Relaxed point defects in Sn3Ti2O9HfB2N2 (P3)

Each is one defect in a periodic cell, named by the atoms that it adds and removes. Nearby atoms may have rearranged, and its site needn't be the most stable one. Unless it was free, the lattice is the bulk crystal's, which may come from another functional.

One N vacancy (B12Hf6N11O54Sn18Ti12, net moment 1 μB), relaxed in r2SCAN:
113
Lattice="-7.6595 -4.4222 0 7.6595 -4.4222 0 0 0 26.9343" pbc="T T T"
Ti -5.09 -5.905 0.083
Ti 0.017 -5.905 0.083
Ti -2.536 -1.482 0.083
O -0.892 -7.282 1.059
O -3.443 -6.003 1.059
O 1.664 -6.003 1.059
O -5.828 -4.429 1.059
O -0.721 -4.429 1.059
O 4.385 -4.429 1.059
O -3.445 -2.86 1.059
O 1.661 -2.86 1.059
O -0.889 -1.581 1.059
Sn -7.642 -4.431 2.179
Sn -2.536 -4.43 2.179
Sn 2.57 -4.43 2.179
Sn 0.033 -5.91 5.05
Sn -2.52 -1.486 5.049
Sn -5.07 -5.909 5.05
O 0.863 -7.478 6.206
O -1.739 -5.843 6.208
O 3.368 -5.842 6.207
O -4.127 -4.408 6.207
O 0.98 -4.408 6.204
O 6.085 -4.407 6.207
O -1.691 -3.056 6.205
O 3.417 -3.056 6.208
O 0.815 -1.419 6.205
Hf -2.518 -7.383 7.325
Ti -7.626 -4.435 7.31
Ti -2.516 -4.435 7.313
Ti 2.587 -4.436 7.311
Hf -5.071 -2.962 7.322
Hf 0.034 -2.962 7.319
O -0.79 -7.48 8.428
O -3.301 -5.839 8.428
O 1.805 -5.839 8.425
O -6.018 -4.411 8.424
O -0.911 -4.409 8.424
O 4.194 -4.41 8.427
O -3.344 -3.056 8.426
O 1.762 -3.056 8.424
O -0.747 -1.418 8.424
Sn -5.074 -5.908 9.581
Sn 0.039 -5.913 9.59
Sn -2.519 -1.487 9.581
B -5.107 -2.956 13.164
N 3.771 -6.603 13.39
N -5.168 -4.397 13.391
N -2.628 -4.386 13.447
N -0.035 -8.752 13.539
N -1.344 -6.585 13.485
B -6.443 -5.117 13.474
B -3.899 -5.141 13.451
B -1.364 -5.116 13.473
B 3.757 -5.139 13.473
B 6.331 -5.097 13.506
N -0.082 -4.398 13.487
N 2.45 -4.449 13.539
N 5.038 -4.388 13.498
B -2.61 -2.907 13.45
B -0.066 -2.912 13.495
B 2.467 -2.945 13.507
B 5.037 -2.92 13.494
N -1.332 -2.161 13.489
N 1.207 -2.18 13.499
N 3.752 -2.199 13.489
B -0.05 -7.257 13.576
B 1.147 -5.182 13.579
Sn 2.55 -7.371 17.341
Sn 0.002 -2.953 17.351
Sn 5.108 -2.951 17.351
O 0.782 -7.443 18.506
O -1.727 -5.804 18.505
O 3.378 -5.804 18.504
O -4.16 -4.45 18.506
O 0.947 -4.45 18.507
O 6.053 -4.451 18.504
O -1.771 -3.021 18.505
O 3.335 -3.021 18.505
O 0.826 -1.382 18.505
Hf 0.001 -5.899 19.61
Ti -2.554 -4.425 19.62
Ti 2.554 -4.425 19.622
Hf -2.553 -1.477 19.607
Hf 2.554 -1.477 19.609
Ti 0.001 -0.003 19.621
O -0.78 -7.441 20.724
O -3.38 -5.805 20.725
O 1.726 -5.805 20.725
O -6.051 -4.453 20.725
O -0.944 -4.453 20.725
O 4.163 -4.453 20.724
O -3.333 -3.018 20.724
O 1.774 -3.019 20.725
O -0.828 -1.383 20.723
Sn -5.105 -2.951 21.883
Sn 0 -2.951 21.882
Sn 5.107 -2.952 21.883
Sn -7.643 -4.43 24.753
Sn -2.537 -4.43 24.753
Sn 2.569 -4.43 24.753
O 0.923 -7.28 25.872
O -1.628 -6.001 25.871
O 3.478 -6.001 25.871
O -4.352 -4.432 25.871
O 0.755 -4.432 25.871
O 5.861 -4.432 25.872
O -1.63 -2.858 25.872
O 3.476 -2.858 25.872
O 0.925 -1.579 25.871
Ti -2.537 -7.379 26.848
Ti -5.09 -2.956 26.848
Ti 0.017 -2.956 26.848
